Relaxed structures: Zn0.1875Cd0.8125S0.625Se0.375/Hg0.3125Zn0.6875Se on Zn0.3125Cd0.6875Se(110)

Each layer is strained to the substrate's lattice, and an alloy is one quasirandom cell.

Bulk Zn0.1875Cd0.8125S0.625Se0.375, strained in its (110) plane (13 Cd, 10 S, 6 Se and 3 Zn atoms), relaxed in r2SCAN+rVV10:
32
Lattice="8.4414 0 0 0 11.938 0 0 0 8.1316" pbc="T T T"
Cd 4.217 0.094 1.017
Zn 8.434 0.102 1.024
Se 1.988 4.541 1.035
S 6.466 4.537 1.038
Se 1.995 10.607 1.048
Se 6.438 10.602 1.045
Cd 4.292 5.921 1.072
Zn 8.371 5.933 1.085
Cd 6.404 2.93 3.025
S 8.414 7.353 2.957
Cd 2.055 8.852 3.034
S 8.417 1.342 3.064
S 4.241 1.582 3.062
Cd 2.039 2.858 3.078
S 4.24 7.506 3.074
Cd 6.385 8.924 3.093
Cd 0.001 5.858 5.02
Cd 4.219 5.855 5.027
Se 1.997 10.587 5.047
S 6.463 10.592 5.045
Cd 4.292 0.029 5.078
Zn 8.379 0.038 5.073
S 2.101 4.427 5.072
S 6.339 4.429 5.073
S 8.416 1.338 7.101
S 4.242 1.585 7.101
Cd 2.036 2.882 7.091
Cd 6.407 2.956 7.148
Se 4.243 7.509 7.091
Cd 2.045 8.97 7.125
Cd 6.397 9.045 7.06
Se 8.413 7.346 7.201

Bulk Hg0.3125Zn0.6875Se, strained in its (110) plane (5 Hg, 16 Se and 11 Zn atoms), relaxed in r2SCAN+rVV10:
32
Lattice="8.4414 0 0 0 11.938 0 0 0 8.0141" pbc="T T T"
Se 2.102 10.342 0.897
Se 6.316 4.525 0.985
Zn 4.254 5.942 0.985
Zn 8.397 5.961 0.982
Se 6.322 10.204 1.005
Hg 8.383 11.896 1.042
Se 2.114 4.661 1.096
Hg 4.255 11.911 1.055
Se 0.009 1.77 3.012
Zn 2.13 3.099 3.016
Zn 6.32 3.076 3.016
Se 4.357 7.334 3.008
Se 8.297 7.363 3.017
Hg 2.118 8.775 3.041
Zn 6.306 8.831 3.029
Se 4.222 1.664 3.121
Se 2.112 4.676 4.91
Zn 4.27 0.004 4.997
Se 6.326 4.54 5.025
Zn 4.258 5.937 5.022
Zn 8.4 5.943 5.023
Se 6.202 10.332 4.989
Hg 8.405 11.858 4.976
Se 2.25 10.473 5.107
Se 4.374 1.544 6.916
Se 8.311 1.652 7.008
Hg 2.15 3.015 7.003
Zn 6.319 3.07 7.003
Se 4.219 7.426 7.003
Se 0.002 7.459 6.989
Zn 2.135 8.841 6.974
Zn 6.31 8.821 6.973

A superlattice of the two layers (26 Cd, 10 Hg, 20 S, 44 Se and 28 Zn atoms), relaxed in r2SCAN:
128
Lattice="8.4414 0 0 0 11.938 0 0 0 32.2913" pbc="T T T"
S 6.445 4.552 0.941
Se 6.434 10.417 0.917
Se 1.97 10.461 0.924
Cd 4.296 5.982 1.017
Zn 8.343 6.001 0.986
Cd 4.217 11.87 0.99
Se 1.984 4.648 1.106
Zn 8.398 11.911 1.13
Cd 6.388 2.881 2.911
S 8.389 7.316 2.933
S 4.232 1.5 2.983
Cd 2.033 2.8 3.019
Cd 2.043 8.795 2.987
S 8.401 1.274 3.096
S 4.235 7.475 3.082
Cd 6.371 8.885 3.077
S 2.096 4.347 5.041
S 6.332 4.353 4.989
Cd 4.209 5.78 5
Cd 8.439 5.783 4.972
Se 1.993 10.536 4.999
S 6.453 10.548 5.024
Cd 4.281 11.929 5.045
Zn 8.373 11.92 5.094
Cd 6.397 8.972 7.027
S 8.417 1.296 7.082
S 4.244 1.53 7.076
Cd 2.045 2.833 7.08
Cd 6.402 2.91 7.087
Se 4.245 7.436 7.064
Cd 2.05 8.9 7.068
Se 8.416 7.273 7.156
Cd 4.219 0.021 9.116
Zn 8.436 0.035 9.098
S 6.468 4.478 9.121
Se 1.995 10.537 9.127
Se 6.442 10.533 9.145
Se 1.995 4.489 9.152
Cd 4.299 5.867 9.191
Zn 8.37 5.875 9.189
S 8.421 1.275 11.116
Cd 6.402 2.86 11.107
S 8.414 7.302 11.053
Cd 2.056 8.798 11.125
S 4.246 1.5 11.172
Cd 2.049 2.79 11.186
S 4.244 7.463 11.19
Cd 6.388 8.876 11.21
S 6.332 4.402 13.122
Cd 0.006 5.806 13.119
Cd 4.215 5.814 13.138
Zn 8.378 11.908 13.108
S 2.109 4.389 13.159
Se 1.991 10.498 13.165
S 6.465 10.502 13.203
Cd 4.283 11.875 13.187
S 8.423 1.437 14.961
S 4.232 1.512 15.195
Cd 2.086 2.894 15.219
Cd 6.349 2.922 15.19
Cd 2.096 8.866 15.24
Cd 6.37 8.933 15.218
Se 4.248 7.335 15.303
Se 8.431 7.28 15.316
Hg 8.405 0.141 17.196
Se 6.324 4.506 17.334
Se 2.112 4.556 17.315
Zn 4.242 5.893 17.284
Zn 8.413 5.884 17.337
Se 2.097 10.506 17.288
Hg 4.245 0.117 17.35
Se 6.335 10.403 17.404
Se 0 1.814 19.275
Zn 2.128 3.138 19.328
Se 4.355 7.361 19.269
Se 8.301 7.398 19.296
Hg 2.122 8.816 19.338
Zn 6.306 8.882 19.321
Zn 6.31 3.117 19.372
Se 4.22 1.724 19.465
Se 2.107 4.734 21.197
Hg 8.406 11.893 21.233
Zn 4.271 0.04 21.307
Zn 4.253 6.001 21.31
Zn 8.399 6.008 21.321
Se 6.201 10.364 21.296
Se 6.327 4.603 21.35
Se 2.25 10.513 21.412
Se 4.378 1.594 23.217
Se 8.309 1.691 23.283
Hg 2.147 3.055 23.285
Zn 6.322 3.123 23.317
Se 0.005 7.512 23.29
Se 4.218 7.479 23.297
Zn 2.134 8.901 23.283
Zn 6.313 8.872 23.278
Se 2.093 10.404 25.217
Se 6.323 4.576 25.31
Zn 4.253 5.99 25.282
Zn 8.405 6.01 25.286
Se 6.334 10.271 25.303
Hg 4.25 0.021 25.371
Hg 8.387 0.05 25.377
Se 2.116 4.705 25.398
Zn 2.137 3.173 27.335
Se 4.369 7.382 27.301
Se 8.305 7.412 27.322
Zn 6.317 8.889 27.31
Se 4.226 1.737 27.418
Se 0.014 1.838 27.369
Zn 6.325 3.145 27.353
Hg 2.128 8.824 27.353
Se 2.125 4.723 29.245
Se 6.213 10.433 29.233
Zn 4.278 0.099 29.293
Zn 4.271 6.013 29.334
Zn 8.412 6.001 29.33
Hg 8.41 0.023 29.363
Se 6.344 4.585 29.37
Se 2.251 10.568 29.386
Se 4.394 1.61 31.237
Se 4.222 7.619 31.215
Zn 6.352 8.96 31.224
Hg 2.117 3.002 31.292
Se 8.43 7.529 31.278
Zn 2.082 8.969 31.264
Zn 6.377 3.125 31.36
Se 8.308 1.58 31.539
